Relaxed surfaces of BS (R-3m)

Miller indices refer to the conventional cell with roughly a = 3.1 Å, c = 21.1 Å. A slab's termination, or an adsorbate's site, needn't be the most stable one. Unless it was free, the lattice is the bulk crystal's, which may come from another functional.

A (0001) slab (6 B and 6 S atoms), relaxed in r2SCAN+rVV10 with the first 4 atoms held:
12
Lattice="3.05 0 0 -1.525 2.6414 0 0 0 30.5967" pbc="T T F"
S 0 1.761 13.614
B 1.525 0.88 14.449
B 1.525 0.88 16.147
S 0 0 16.982
S 0 0 6.8
B 0 1.761 7.635
B 0 1.761 9.333
S 1.525 0.88 10.168
S 1.525 0.88 20.429
B 0 0 21.264
B 0 0 22.962
S 0 1.761 23.797
